Relaxed surfaces of Li8BiSb2 (Immm)

Miller indices refer to the conventional cell with roughly a = 4.6 Å, b = 6.8 Å, c = 13.8 Å. A slab's termination, or an adsorbate's site, needn't be the most stable one. Unless it was free, the lattice is the bulk crystal's, which may come from another functional.

A (110) slab with OH added as an adsorbate (2 Bi, 1 H, 16 Li, 1 O and 4 Sb atoms), relaxed in RPBE with the first 12 atoms held:
24
Lattice="8.1232 0 0 -3.9308 7.1088 0 0 0 22.1457" pbc="T T F"
Li 6.061 1.067 6.542
Li 3.184 1.138 6.886
Li -0.583 3.759 6.911
Li 3.491 5.73 7.389
Sb 4.857 3.284 7.724
Bi 0.547 1.214 7.852
Sb 0.705 6.022 7.863
Li 2.061 3.594 8.771
Li -2.028 5.812 8.835
Li 6.154 0.853 9.22
Li 3.443 1.174 9.768
Li -0.778 3.345 9.878
Li 4.572 3.812 10.395
Li 0.912 5.833 10.666
Li 0.54 0.783 10.918
Sb -1.775 5.607 11.694
Sb 5.795 1.442 11.856
Bi 2.155 3.135 11.869
Li 4.818 3.693 13.077
Li 2.324 6.026 13.314
Li 3.758 0.112 13.417
Li 0.048 4.451 13.527
O 0.804 5.911 14.434
H 0.903 5.972 15.393

A (110) slab (3 Bi, 24 Li and 6 Sb atoms), relaxed in r2SCAN+rVV10:
33
Lattice="7.9876 0 0 -3.8997 6.9709 0 0 0 25.785" pbc="T T F"
Li 5.992 1.105 7.725
Li 3.15 1.181 8.118
Li -0.562 3.706 8.075
Li 3.457 5.646 8.514
Sb 4.802 3.266 9.019
Sb 0.714 5.93 8.996
Bi 0.559 1.228 9.103
Li 2.079 3.564 9.909
Li -1.99 5.726 9.933
Li 6.012 0.95 10.333
Li 3.313 1.069 11.035
Li -0.7 3.393 11.028
Li 4.585 3.548 11.785
Li 0.893 5.753 11.801
Li 0.513 0.907 12.023
Sb -1.814 5.604 12.77
Bi 1.973 3.364 12.892
Sb 5.76 1.124 13.015
Li 3.432 5.821 13.762
Li 3.052 0.975 13.984
Li -0.64 3.18 14
Li 0.632 5.659 14.75
Li 4.646 3.335 14.757
Li -2.066 5.778 15.452
Li 5.936 1.002 15.852
Li 1.867 3.164 15.876
Bi 3.386 5.5 16.682
Sb 3.231 0.798 16.789
Sb -0.856 3.462 16.766
Li 0.489 1.082 17.271
Li 4.507 3.022 17.71
Li 0.796 5.547 17.667
Li -2.046 5.623 18.06

A (013) slab (5 Bi, 40 Li and 10 Sb atoms), relaxed in r2SCAN+rVV10:
55
Lattice="4.5836 0 0 2.2918 12.1301 0 0 0 33.4173" pbc="T T F"
Li 2.292 5.897 7.665
Li 2.292 2.71 8.135
Li 2.292 11.06 8.205
Bi 4.584 4.329 8.885
Li 4.584 7.069 9.113
Sb 2.292 8.386 9.065
Sb 2.292 0.226 9.35
Li 4.584 1.641 9.909
Li 4.584 9.668 9.94
Li 2.292 5.758 10.305
Li 2.292 11.128 11.023
Li 2.292 2.841 11.096
Li 4.584 4.505 11.847
Li 2.292 8.205 11.838
Li 2.292 0.339 12.201
Sb 4.584 1.785 12.818
Bi 4.584 9.755 12.937
Sb 2.292 5.596 13.066
Li 4.584 7.029 13.666
Li 2.292 2.866 13.908
Li 2.292 11.319 14.005
Li 4.584 4.414 14.728
Li 2.292 8.457 14.821
Li 4.584 1.583 15.672
Li 4.584 10.025 15.768
Li 2.292 5.837 15.896
Sb 4.584 7.272 16.549
Bi 2.292 3.127 16.709
Sb 2.292 11.113 16.868
Li 2.292 0.417 17.521
Li 2.292 8.36 17.649
Li 4.584 4.671 17.745
Li 4.584 9.928 18.596
Li 4.584 1.84 18.689
Li 4.584 7.065 19.412
Li 2.292 3.389 19.51
Li 2.292 11.355 19.752
Sb 2.292 0.659 20.351
Bi 2.292 8.63 20.481
Sb 4.584 4.469 20.599
Li 2.292 5.915 21.216
Li 4.584 1.75 21.57
Li 4.584 10.179 21.58
Li 2.292 3.414 22.321
Li 4.584 7.257 22.394
Li 2.292 0.497 23.113
Li 4.584 4.613 23.509
Li 2.292 8.717 23.477
Sb 2.292 6.028 24.067
Li 2.292 11.316 24.305
Sb 4.584 9.999 24.352
Bi 4.584 1.925 24.532
Li 4.584 7.324 25.213
Li 2.292 3.544 25.282
Li 2.292 0.357 25.753

A (125) slab (6 Bi, 48 Li and 12 Sb atoms), relaxed in r2SCAN+rVV10 with the first 26 atoms held:
66
Lattice="10.287 0 0 -3.9741 10.6085 0 0 0 26.0445" pbc="T T F"
Sb 3.443 3.163 10.992
Li 4.665 0.678 11.11
Li 1.542 8.5 11.082
Li 2.593 5.787 11.261
Li 3.711 10.49 11.623
Bi 4.635 7.678 11.748
Li 5.559 4.865 11.872
Li 6.677 9.569 12.234
Li 8.579 4.069 12.385
Li -2.56 6.856 12.413
Sb -0.486 1.584 12.503
Sb 0.38 5.976 12.918
Li 2.453 0.704 13.008
Li 1.601 3.492 13.036
Li -0.471 8.6 13.188
Li 4.621 2.695 13.549
Bi 1.571 10.491 13.674
Li 2.495 7.678 13.798
Li 7.588 1.773 14.16
Li 5.516 6.882 14.311
Li 4.664 9.669 14.339
Sb 6.737 4.397 14.429
Sb -2.684 8.79 14.845
Li -0.611 3.518 14.934
Li -1.463 6.305 14.962
Li 0.44 0.805 15.114
Li 8.615 0.28 7.337
Bi 0.335 2.084 7.696
Li 7.676 2.878 7.722
Li -0.331 4.909 7.815
Li -2.717 10.199 8.221
Li 0.687 8.937 8.435
Li 2.33 3.845 8.452
Sb 1.8 6.463 8.65
Li 3.673 1.203 8.808
Sb 6.48 0.434 8.929
Li 3.53 8.465 9.208
Li 4.527 5.579 9.392
Bi 7.614 4.95 9.66
Li 6.848 7.615 9.906
Li 8.761 1.981 9.964
Li 5.933 2.833 10
Li -0.502 6.748 10.253
Li 1.32 1.352 10.424
Sb -1.37 9.406 10.42
Li 0.467 4.123 10.514
Li 1.455 5.649 15.484
Bi 2.422 2.683 15.612
Li -0.453 10.447 15.596
Li 4.446 4.601 15.834
Li 5.739 1.804 16.076
Li 2.543 9.674 16.331
Sb 3.71 7.097 16.518
Li 6.661 6.385 16.65
Sb 8.63 1.059 16.904
Li 5.518 9.094 16.899
Li 7.749 3.685 17.006
Li -1.266 8.225 17.161
Li 1.629 0.451 17.636
Li 0.164 2.968 17.685
Bi -0.558 5.609 17.665
Li 2.37 4.925 17.943
Li 1.449 7.615 18.014
Sb 3.916 2.401 18.172
Sb 0.275 10.185 18.351
Li 6.669 0.808 18.775

A (132) slab (6 Bi, 48 Li and 12 Sb atoms), relaxed in r2SCAN+rVV10:
66
Lattice="7.9876 0 0 -1.2694 13.7204 0 0 0 26.5557" pbc="T T F"
Li 1.748 0.526 7.149
Li 0.043 4.457 7.485
Sb 7.533 1.867 7.811
Li 4.983 13.146 8.098
Bi 5.75 9.966 8.367
Li 4.933 2.259 8.523
Li 3.321 11.089 9.224
Sb 2.194 13.639 9.165
Li 3.364 5.351 9.269
Li 0.417 11.355 9.341
Li 1.899 2.729 9.459
Li 2.414 8.202 9.461
Sb 0.804 5.946 9.598
Li 0.744 0.418 9.811
Li 7.348 3.505 10.084
Li -0.446 8.613 10.156
Li 6.125 6.214 10.48
Li 6.1 1.047 10.628
Bi 5.989 11.944 10.683
Sb 4.733 3.801 10.968
Li 4.736 9.427 11.094
Li 3.384 1.445 11.519
Sb 1.896 9.942 11.478
Li 3.376 12.339 11.556
Li 2.106 4.56 11.735
Li 0.716 12.782 11.914
Li 0.915 7.32 12.065
Bi 0.654 2.005 12.256
Li -0.693 10.301 12.608
Li 7.405 4.922 12.673
Sb 6.183 7.741 12.785
Li 5.973 2.437 13.276
Li 4.645 5.463 13.279
Li 3.435 8.255 13.293
Li 5.914 13.365 13.263
Sb 4.435 0.158 13.77
Li 3.213 2.978 13.883
Li 2.054 11.319 13.948
Bi 1.976 5.895 14.299
Li 1.716 0.58 14.491
Li 0.645 8.838 14.642
Li 0.524 3.34 14.821
Li 7.233 6.455 15.037
Li 5.972 9.281 15
Sb -0.535 11.678 15.078
Li 4.613 12.193 15.462
Sb 5.885 4.099 15.588
Li 4.518 6.853 15.928
Bi 3.359 9.677 15.873
Li 4.493 1.685 16.075
Li 1.807 13.007 16.4
Li 3.27 4.395 16.472
Li 1.887 7.482 16.745
Sb 1.827 1.954 16.957
Li 0.731 5.171 17.097
Li -1.053 13.419 17.095
Li 0.944 10.265 17.214
Li 7.254 2.549 17.287
Li 6.027 10.531 17.332
Sb 7.154 7.981 17.391
Li 5.685 5.641 18.033
Bi 3.598 11.654 18.189
Li 4.365 8.474 18.458
Sb 3.085 6.033 18.745
Li 2.587 3.443 19.07
Li 0.882 7.373 19.407

A (132) slab (9 Bi, 72 Li and 18 Sb atoms), relaxed in r2SCAN+rVV10:
99
Lattice="7.9876 0 0 -1.2694 13.7204 0 0 0 32.3096" pbc="T T F"
Li 1.742 0.477 7.132
Li 0.009 4.453 7.499
Sb 7.563 1.847 7.843
Li 4.998 13.129 8.074
Bi 5.768 9.896 8.365
Li 4.939 2.256 8.461
Sb 2.229 13.617 9.099
Li 3.328 5.364 9.188
Li 3.335 11.043 9.171
Li 1.925 2.725 9.434
Li 0.471 11.359 9.402
Li 2.412 8.188 9.458
Sb 0.771 5.968 9.591
Li 0.794 0.383 9.844
Li 7.344 3.518 10.103
Li -0.433 8.622 10.187
Li 6.104 6.244 10.51
Li 6.082 1.015 10.565
Bi 5.985 11.895 10.652
Sb 4.691 3.809 10.866
Li 4.718 9.387 11.131
Li 3.338 12.324 11.45
Li 3.37 1.434 11.461
Sb 1.918 9.923 11.48
Li 2.096 4.569 11.71
Li 0.935 7.333 12.065
Li 0.695 12.729 12.117
Bi 0.675 2.02 12.274
Li -0.687 10.268 12.593
Li 7.375 4.947 12.778
Sb 6.178 7.756 12.888
Li 5.954 2.444 13.134
Li 4.597 5.496 13.171
Li 5.919 13.373 13.177
Li 3.421 8.41 13.519
Sb 4.449 0.124 13.636
Li 3.297 2.971 13.949
Li 2.167 11.269 13.975
Bi 1.984 5.928 14.253
Li 1.784 0.59 14.524
Li 0.605 8.85 14.674
Li 0.551 3.408 14.915
Sb -0.515 11.727 14.929
Li 5.882 9.425 15.113
Li 7.312 6.37 15.178
Sb 5.799 4.062 15.388
Li 4.703 12.372 15.511
Li 4.594 6.865 15.848
Li 4.753 1.556 15.92
Bi 3.288 9.875 16.155
Li 3.092 4.473 16.39
Li 1.981 12.885 16.461
Li 1.873 7.378 16.798
Sb 2.046 1.967 16.922
Li -0.736 13.379 17.132
Li 0.694 10.324 17.196
Li 7.295 2.621 17.395
Sb 7.091 8.022 17.38
Li 5.97 10.899 17.635
Li 6.061 5.439 17.786
Bi 5.861 0.101 18.057
Li 4.408 8.48 18.334
Li 4.548 3.058 18.361
Sb 3.396 5.905 18.674
Li 3.154 11.339 18.791
Li 3.248 0.533 19.139
Li 0.657 6.377 19.132
Li 1.891 3.585 19.176
Sb 0.398 11.994 19.421
Li 0.47 1.082 19.531
Li -0.725 9.481 19.717
Bi 7.17 4.009 20.036
Li 5.881 7.02 20.193
Li 5.641 12.417 20.244
Li 5.749 1.46 20.6
Li 4.475 4.595 20.848
Sb 4.658 9.826 20.83
Li 3.237 7.425 20.86
Li 1.858 10.363 21.179
Sb 3.154 2.22 21.444
Li 1.763 5.014 21.745
Bi 0.591 7.855 21.658
Li 0.471 13.506 21.799
Li -0.979 11.128 22.122
Li 0.501 2.511 22.207
Li 7.052 5.646 22.465
Sb 7.075 0.061 22.719
Li 5.92 3.304 22.875
Li 6.105 8.391 22.908
Li 4.163 11.562 22.851
Li 4.517 0.665 23.121
Li 3.241 8.706 23.139
Sb 4.347 6.133 23.211
Li 2.907 3.773 23.849
Bi 0.808 9.853 23.944
Li 1.577 6.62 24.236
Sb 0.283 4.182 24.467
Li 7.836 1.576 24.811
Li 6.103 5.552 25.177

A (123) slab (5 Bi, 40 Li and 10 Sb atoms), relaxed in r2SCAN+rVV10:
55
Lattice="7.9876 0 0 0.1424 11.3276 0 0 0 24.0521" pbc="T T F"
Li 6.048 3.093 7.2
Li 1.011 1.089 7.251
Li 3.372 4.476 7.276
Bi 0.704 9.625 7.341
Li 3.341 10.454 7.29
Sb 5.805 5.764 7.358
Sb 3.678 1.76 7.528
Li 0.457 6.713 7.603
Li 6.015 0.029 7.68
Li 3.495 7.447 7.717
Li 6.273 8.367 7.741
Li 2.055 2.873 9.5
Li 7.43 4.843 9.464
Bi 7.355 1.898 9.6
Sb 4.623 9.442 9.611
Li 2.072 -0.001 9.719
Li 4.692 3.812 9.651
Sb 2.172 5.65 9.665
Li 1.857 8.452 9.706
Li 4.911 6.667 9.79
Li 7.387 10.249 9.921
Li 4.736 0.853 9.996
Sb 3.143 1.835 11.94
Li 0.668 6.584 11.897
Li 6.151 8.515 11.89
Li 0.497 0.789 12.03
Li 0.725 3.678 12.015
Bi 6.015 5.589 12.026
Li 3.317 7.5 12.037
Li 3.545 10.39 12.022
Sb 0.9 9.343 12.112
Li 5.878 2.663 12.162
Li 3.374 4.594 12.155
Li 4.642 0.929 14.131
Li 7.294 10.326 14.057
Li 2.185 2.726 14.347
Li 7.119 4.511 14.262
Li 1.97 11.179 14.333
Sb 7.407 1.736 14.441
Sb 1.87 5.528 14.387
Li 7.338 7.366 14.401
Bi 4.674 9.281 14.452
Li 4.6 6.335 14.588
Li 1.987 8.305 14.552
Li 5.757 2.811 16.311
Li 0.548 3.731 16.336
Li 3.585 4.465 16.449
Li 6.015 11.149 16.372
Sb 0.364 9.418 16.524
Bi 3.338 1.553 16.712
Sb 6.225 5.414 16.694
Li 0.701 0.724 16.762
Li 0.67 6.702 16.776
Li 3.032 10.089 16.801
Li 5.982 8.085 16.852

A (013) slab (3 Bi, 24 Li and 6 Sb atoms), relaxed in r2SCAN+rVV10 with the first 11 atoms held:
33
Lattice="4.5836 0 0 2.2918 12.1301 0 0 0 25.0057" pbc="T T F"
Li 2.292 11.103 11.01
Li 2.292 2.979 11.065
Li 2.292 8.234 11.861
Li 4.584 4.54 11.963
Li 2.292 0.366 12.152
Sb 4.584 1.785 12.795
Bi 4.584 9.78 12.928
Sb 2.292 5.645 13.061
Li 4.584 7.063 13.705
Li 2.292 2.89 13.893
Li 2.292 11.326 13.995
Li 2.292 5.789 7.665
Li 4.583 9.6 7.665
Li 2.291 2.68 8.125
Li 2.291 11.246 8.252
Sb 2.292 8.446 8.84
Bi 4.584 4.308 8.907
Li 4.583 7.037 9.103
Sb 2.292 0.134 9.203
Li 4.584 1.6 9.921
Li 4.584 9.636 10.199
Li 2.291 5.746 10.303
Li 4.584 4.447 14.827
Li 2.292 8.525 14.913
Li 4.584 1.571 15.697
Li 4.585 10.003 15.81
Li 2.292 5.852 15.884
Sb 4.584 7.241 16.584
Bi 2.293 3.16 16.791
Sb 2.293 11.094 16.787
Li 2.292 0.348 17.587
Li 4.584 4.685 17.814
Li 2.291 8.471 17.762

A (110) slab (3 Bi, 24 Li and 6 Sb atoms), relaxed in r2SCAN+rVV10 with the first 11 atoms held:
33
Lattice="7.9876 0 0 -3.8997 6.9709 0 0 0 24.9154" pbc="T T F"
Li 3.325 1.064 11.005
Li -0.695 3.421 11.005
Li 4.603 3.535 11.875
Li 0.838 5.743 11.875
Li 0.533 0.908 12.07
Sb 5.795 1.122 12.892
Bi 1.973 3.364 12.892
Sb -1.85 5.606 12.892
Li 3.413 5.82 13.715
Li 3.107 0.985 13.91
Li -0.657 3.193 13.91
Li 6.033 1.132 7.671
Li -1.958 5.818 7.671
Li 3.266 1.423 8.175
Li -0.353 3.545 8.175
Li 3.334 5.685 8.724
Sb 4.913 3.446 8.924
Sb 0.609 5.97 8.924
Bi 0.657 1.121 9.015
Li 2.086 3.557 9.925
Li 6.008 1.018 10.217
Li -2.045 5.74 10.217
Li 4.622 3.28 14.852
Li 0.606 5.636 14.852
Li 6.052 1.018 15.718
Li -2.066 5.779 15.718
Li 1.828 3.117 15.794
Bi 3.227 5.504 16.65
Sb 3.368 0.96 16.681
Sb -0.807 3.408 16.681
Li 0.595 1.015 17.466
Li 4.616 3.202 17.788
Li 0.541 5.591 17.788

A (001) slab (4 Bi, 32 Li and 8 Sb atoms), relaxed in r2SCAN+rVV10:
44
Lattice="4.5836 0 0 0 13.3109 0 0 0 28.2405" pbc="T T F"
Bi 2.292 0 7.329
Li 0 1.814 7.303
Li 0 11.497 7.303
Li 2.292 1.875 9.429
Li 2.292 4.807 9.446
Li 2.292 8.504 9.446
Li 2.292 11.436 9.429
Li 0 0 9.576
Sb 0 3.423 9.649
Sb 0 9.888 9.649
Li 0 6.655 9.831
Sb 2.292 0 11.635
Sb 2.292 6.655 11.596
Li 2.292 3.295 11.82
Li 2.292 10.015 11.82
Li 0 1.575 11.9
Li 0 11.736 11.9
Li 0 5.085 11.983
Li 0 8.226 11.983
Li 2.292 1.465 14.12
Bi 0 3.309 14.12
Li 2.292 5.168 14.12
Li 2.292 8.143 14.12
Bi 0 10.002 14.12
Li 2.292 11.846 14.12
Li 0 1.575 16.34
Li 0 5.085 16.258
Li 0 8.226 16.258
Li 0 11.736 16.34
Li 2.292 3.295 16.42
Li 2.292 10.015 16.42
Sb 2.292 0 16.605
Sb 2.292 6.655 16.644
Li 0 6.655 18.409
Sb 0 3.423 18.591
Sb 0 9.888 18.591
Li 0 0 18.664
Li 2.292 1.875 18.812
Li 2.292 4.807 18.795
Li 2.292 8.504 18.795
Li 2.292 11.436 18.812
Bi 2.292 0 20.912
Li 0 1.814 20.937
Li 0 11.497 20.937

A (125) slab (6 Bi, 48 Li and 12 Sb atoms), relaxed in r2SCAN+rVV10 with the first 26 atoms held:
66
Lattice="10.287 0 0 -3.9741 10.6085 0 0 0 25.8652" pbc="T T F"
Sb -1.627 5.332 10.813
Li 0.446 0.06 10.903
Li -0.406 2.847 10.931
Li -2.478 7.955 11.082
Li 2.615 2.051 11.444
Bi -0.436 9.846 11.568
Li 0.489 7.034 11.693
Li 5.581 1.129 12.054
Li 3.509 6.237 12.206
Li 2.657 9.024 12.234
Sb 4.73 3.752 12.324
Sb 5.596 8.145 12.739
Li 7.67 2.873 12.829
Li 6.818 5.66 12.857
Li 8.72 0.16 13.008
Li -0.449 4.864 13.37
Bi 0.475 2.051 13.494
Li -2.575 9.847 13.619
Li 2.517 3.942 13.981
Li 0.445 9.051 14.132
Li 3.568 1.229 14.16
Sb 1.667 6.566 14.25
Sb 6.507 0.35 14.665
Li 4.606 5.686 14.755
Li 3.754 8.474 14.783
Li 5.656 2.973 14.934
Li 3.087 3.52 7.034
Li 4.748 7 7.658
Bi 5.635 4.194 7.754
Li 9.799 0.478 8.284
Li 7.586 6.005 8.276
Sb 6.903 8.575 8.498
Li 8.45 3.19 8.571
Sb 1.487 2.442 8.908
Li -1.593 10.513 8.917
Li -0.561 7.763 9.246
Li 4.654 2 9.331
Li 0.72 4.99 9.412
Bi 2.483 7.117 9.518
Li 1.824 9.779 9.609
Li 3.497 4.453 9.784
Li 4.643 8.921 10.097
Sb 7.724 0.998 10.277
Li 5.715 6.324 10.277
Li 6.584 3.62 10.368
Li 6.76 7.572 15.218
Li -0.652 6.872 15.538
Li 8.684 1.887 15.596
Bi 7.797 4.805 15.737
Li 0.502 3.96 15.895
Li 1.359 1.304 15.969
Sb -1.356 9.395 16.199
Li 4.596 0.708 16.594
Li 1.413 8.3 16.606
Sb 3.357 3.118 16.73
Li 2.41 5.72 16.889
Li 6.342 9.667 16.878
Li 3.74 10.353 17.208
Bi 4.591 7.586 17.379
Li 5.315 4.891 17.515
Li -2.654 7.336 17.906
Sb -0.502 5.643 17.981
Sb 9.796 1.27 18.146
Li 2.159 0.606 18.306
Li 8.321 3.404 18.388
Li 1.149 3.413 18.527

A (001) slab (2 Bi, 16 Li and 4 Sb atoms), relaxed in r2SCAN+rVV10 with the first 7 atoms held:
22
Lattice="4.5836 0 0 0 6.6555 0 0 0 26.0585" pbc="T T F"
Bi 2.292 0 11.938
Li 0 1.878 11.938
Li 0 4.777 11.938
Li 2.292 1.795 14.12
Li 2.292 4.861 14.12
Li 0 0 14.268
Sb 0 3.328 14.397
Li 0 1.426 7.247
Li 0 5.23 7.247
Sb 2.292 0 7.479
Li 2.292 3.328 7.617
Sb 0 3.328 9.371
Li 0 0 9.636
Li 2.292 1.737 9.756
Li 2.292 4.919 9.756
Sb 2.292 0 16.398
Li 2.292 3.328 16.451
Li 0 1.528 16.659
Li 0 5.127 16.659
Li 2.292 1.659 18.775
Bi 0 3.328 18.825
Li 2.292 4.996 18.775

A (100) slab (5 Bi, 40 Li and 10 Sb atoms), relaxed in r2SCAN+rVV10:
55
Lattice="6.6555 0 0 0 13.7805 0 0 0 23.6273" pbc="T T F"
Sb 3.328 2.417 7.175
Sb 3.328 11.364 7.175
Li 1.793 4.668 7.33
Li 4.863 4.668 7.33
Li 1.793 9.113 7.33
Li 4.863 9.113 7.33
Li 2.008 0 7.416
Li 4.647 0 7.416
Li 0 2.285 7.507
Li 0 11.496 7.507
Bi 3.328 6.89 7.924
Bi 0 0 9.483
Li 1.866 2.141 9.531
Li 4.79 2.141 9.531
Sb 0 4.375 9.478
Sb 0 9.406 9.478
Li 1.866 11.639 9.531
Li 4.79 11.639 9.531
Li 3.328 4.468 9.636
Li 3.328 9.312 9.636
Li 1.292 6.89 9.7
Li 5.364 6.89 9.7
Li 1.888 0 11.814
Li 4.768 0 11.814
Li 0 2.258 11.814
Sb 3.328 2.432 11.814
Li 1.524 4.614 11.814
Li 5.131 4.614 11.814
Bi 3.328 6.89 11.814
Li 1.524 9.166 11.814
Li 5.131 9.166 11.814
Sb 3.328 11.349 11.814
Li 0 11.523 11.814
Li 1.292 6.89 13.928
Li 5.364 6.89 13.928
Li 3.328 4.468 13.991
Li 3.328 9.312 13.991
Bi 0 0 14.144
Li 1.866 2.141 14.096
Li 4.79 2.141 14.096
Sb 0 4.375 14.15
Sb 0 9.406 14.15
Li 1.866 11.639 14.096
Li 4.79 11.639 14.096
Bi 3.328 6.89 15.704
Li 0 2.285 16.121
Li 0 11.496 16.121
Li 2.008 0 16.211
Li 4.647 0 16.211
Li 1.793 4.668 16.297
Li 4.863 4.668 16.297
Li 1.793 9.113 16.297
Li 4.863 9.113 16.297
Sb 3.328 2.417 16.452
Sb 3.328 11.364 16.452

A (134) slab (6 Bi, 48 Li and 12 Sb atoms), relaxed in r2SCAN+rVV10:
66
Lattice="7.9876 0 0 -1.1727 15.2318 0 0 0 25.0251" pbc="T T F"
Li 0.043 1.094 7.313
Li 5.048 13.171 7.648
Sb -0.232 13.853 7.816
Li -0.726 11.19 8.027
Li 2.098 12.234 8.015
Bi 4.574 10.409 8.082
Li 2.197 9.114 8.675
Li 7.295 5.195 8.831
Sb 1.782 6.448 8.756
Li 4.384 7.446 8.802
Li -0.496 8.142 8.879
Li 2 3.787 9.027
Li 4.941 1.783 9.343
Sb 7.532 2.567 9.518
Li 1.841 0.691 9.759
Bi 3.322 14.218 9.803
Li 6.09 15.046 9.759
Li 6.057 12.243 10.303
Sb 0.516 10.381 10.406
Li 0.738 13.118 10.36
Li 3.225 11.327 10.527
Li 5.723 9.462 10.55
Li 3.379 5.814 10.977
Sb 6.096 6.682 10.976
Li 0.932 7.703 11.051
Li 0.64 4.881 11.245
Bi 3.289 2.899 11.446
Li 5.959 3.909 11.399
Li 6.01 1.095 12.066
Li 0.661 1.963 12.079
Sb -0.777 14.397 12.238
Li 3.145 0.025 12.263
Li 4.503 13.472 12.371
Li -0.506 11.664 12.655
Li 2.025 9.879 12.762
Sb 4.774 10.738 12.788
Li 4.508 7.941 12.946
Li 7.147 8.809 12.959
Li 7.197 5.995 13.626
Bi 1.88 7.005 13.58
Li 4.529 5.023 13.78
Li 4.237 2.201 13.974
Sb 7.061 3.222 14.049
Li 1.79 4.089 14.048
Li 7.434 0.442 14.475
Li 0.772 13.809 14.498
Sb 3.481 14.755 14.619
Li 3.258 12.018 14.665
Li 5.927 12.892 14.722
Bi 0.674 10.917 15.222
Li 3.328 9.213 15.266
Li 5.894 10.09 15.266
Sb 5.624 7.337 15.507
Li 0.229 8.121 15.682
Li 3.169 6.117 15.999
Li 5.665 1.762 16.146
Li 0.785 2.458 16.223
Li 5.862 4.708 16.194
Sb 3.387 3.456 16.269
Li 2.972 0.79 16.351
Bi -0.578 14.727 16.943
Li 1.898 12.902 17.01
Li 4.722 13.946 16.999
Sb 4.228 11.282 17.21
Li 6.936 11.964 17.377
Li 5.126 8.81 17.712
